Relaxed point defects in Cd5Mg2Zn2S9 (C2)

Each is one defect in a periodic cell, named by the atoms that it adds and removes. Nearby atoms may have rearranged, and its site needn't be the most stable one. Unless it was free, the lattice is the bulk crystal's, which may come from another functional.

Al in place of one Zn atom (AlCd15Mg6S27Zn5, charge -1), loosely relaxed in r2SCAN+rVV10:
54
Lattice="-6.3454 8.5618 -0.0172 -6.3454 -8.5618 -0.0172 -3.7764 0 11.4493" pbc="T T T"
Cd -6.45 -2.903 0.012
S -4.538 1.336 0.55
S -10.775 -1.528 0.599
S -4.431 -4.317 0.676
Cd -8.874 -0.021 1.334
Cd -8.83 5.725 1.306
Cd -2.687 2.65 1.774
S -6.708 -7.28 1.996
S -6.872 -1.416 2.034
S -6.924 4.249 2.052
Mg -11.519 -2.675 2.607
Mg -5.049 0.132 2.572
Mg -11.377 2.911 2.582
S -9.486 -3.793 3.179
S -3.099 -1.227 3.227
S -9.457 1.582 3.222
Al -1.884 0.687 3.642
Zn -7.584 -2.719 3.847
Zn -7.646 2.881 3.839
S -5.79 -4.168 4.375
S -12.331 -1.25 4.353
S -5.891 1.484 4.402
Cd -3.648 2.72 4.699
Cd -10.221 -0.082 5.025
Cd -10.084 5.725 5.111
S -8.222 4.138 5.721
S -8.247 -1.546 5.761
S -8.113 -7.35 5.868
Cd -12.567 -2.872 6.24
Cd -12.612 2.881 6.34
Cd -6.374 0.035 6.381
S -10.629 -4.376 6.904
S -10.631 1.458 7.043
S -4.325 -1.331 7.064
Zn -8.925 -2.937 7.529
Zn -8.858 2.864 7.58
Zn -15.134 -0.095 7.656
S -7.001 -4.109 8.208
S -13.321 -1.42 8.243
S -7.013 1.61 8.24
Mg -11.373 -5.667 8.833
Mg -5.042 -2.819 8.841
Mg -11.408 -0.027 8.814
S -9.511 -7.173 9.332
S -9.598 -1.579 9.347
S -9.549 4.25 9.35
Cd -7.684 -0.059 10.02
Cd -7.611 -5.696 10.09
Cd -7.49 5.527 10.162
S -5.695 -1.472 10.739
S -12.059 1.333 10.716
S -12.015 -4.588 10.916
Cd -16.414 -0.018 11.313
Cd -10.185 2.894 11.403

Al in place of one Zn atom (AlCd30Mg12S54Zn11, charge +1), relaxed in r2SCAN+rVV10:
108
Lattice="-12.6908 5.7079 -0.0344 -2.569 -8.5618 -11.4665 2.569 -8.5618 11.4665" pbc="T T T"
S -9.487 -4.341 -9.41
S -3.182 -7.232 -9.339
Al -3.821 -8.564 -7.609
Zn -10.172 -5.703 -7.636
S -2.059 -9.888 -7.079
S -8.358 -7.076 -7.09
Cd -6.364 -5.688 -6.386
Cd -12.644 -2.823 -6.371
S -4.433 -7.33 -5.793
S -10.81 -4.444 -5.762
Cd -2.598 -11.445 -5.069
Cd -8.945 -8.562 -5.118
Cd -2.541 -5.68 -5.112
Cd -8.923 -2.853 -5.127
S -6.909 -9.919 -4.408
S -13.253 -7.066 -4.428
S -6.903 -4.229 -4.407
S -13.255 -1.365 -4.409
Zn -11.438 -5.703 -3.885
Zn -5.093 -2.853 -3.881
Zn -11.429 0.008 -3.888
Zn -5.088 -8.603 -3.844
S -9.597 -6.983 -3.255
S -9.596 -1.286 -3.259
S -3.233 -9.843 -3.229
S -3.256 -4.145 -3.244
Mg -1.274 -14.271 -2.611
Mg -7.617 -11.422 -2.619
Mg -1.262 -8.559 -2.583
Mg -7.619 -5.712 -2.621
Mg -1.275 -2.862 -2.613
Mg -7.625 -0.003 -2.623
S -5.757 -12.9 -2.091
S -12.108 -10.04 -2.102
S -5.75 -7.191 -2.112
S -12.103 -4.337 -2.103
S -5.771 -1.491 -2.097
S -12.109 1.372 -2.104
Cd -10.173 -8.57 -1.369
Cd -10.174 -2.865 -1.366
Cd -3.851 -0.013 -1.376
Cd -10.174 2.837 -1.377
Cd -3.835 -11.439 -1.336
Cd -3.831 -5.719 -1.343
S -1.881 -12.926 -0.695
S -8.234 -10.058 -0.722
S -1.895 -7.205 -0.688
S -8.242 -4.366 -0.714
S -1.91 -1.5 -0.703
S -8.242 1.349 -0.712
Cd -6.352 -14.255 -0.021
Cd -6.339 -8.542 -0.021
Cd -12.683 -5.682 -0.027
Cd -6.358 -2.835 -0.019
Cd -12.676 0.007 -0.035
S -4.446 -10.061 0.684
S -10.808 -7.228 0.677
S -4.455 -4.346 0.694
S -10.784 -1.502 0.674
S -4.449 1.339 0.68
S -10.786 4.213 0.674
Cd -2.555 -14.259 1.327
Cd -8.833 -11.426 1.313
Cd -2.51 -8.573 1.347
Cd -8.864 -5.727 1.324
Cd -2.488 -2.901 1.306
Cd -8.853 -0.009 1.33
S -0.58 -10.042 2.076
S -6.929 -7.192 2.051
S -0.574 -4.341 2.085
S -6.912 -1.475 2.064
Mg -5.074 -11.406 2.59
Mg -11.405 -8.558 2.592
Mg -5.074 -5.715 2.593
Mg -11.413 -2.855 2.574
Mg -5.079 0.018 2.59
Mg -11.417 2.848 2.557
S -3.092 -12.692 3.224
S -9.443 -9.847 3.201
S -3.103 -6.989 3.229
S -9.438 -4.133 3.206
S -3.039 -1.256 3.244
S -9.453 1.584 3.214
Zn -7.594 -8.557 3.836
Zn -7.599 -2.851 3.835
Zn -1.251 -11.403 3.854
Zn -1.254 -5.726 3.853
S 0.564 -12.771 4.382
S -5.787 -9.927 4.373
S 0.563 -7.075 4.387
S -5.776 -4.209 4.366
Cd -3.771 -8.561 5.101
Cd -10.1 -5.696 5.081
Cd -3.773 -2.884 5.135
Cd -10.114 -0.009 5.075
S -1.891 -10.15 5.722
S -8.233 -7.294 5.704
S -1.886 -4.456 5.724
S -8.238 -1.593 5.71
Cd -6.354 -5.705 6.338
Cd -0.01 -8.565 6.352
S -4.344 -7.072 7.065
S -10.687 -4.218 7.05
Zn -2.528 -5.726 7.604
Zn -8.869 -2.861 7.578
S -0.674 -6.988 8.222
S -7.022 -4.133 8.211
Cd -10.109 -2.871 11.396
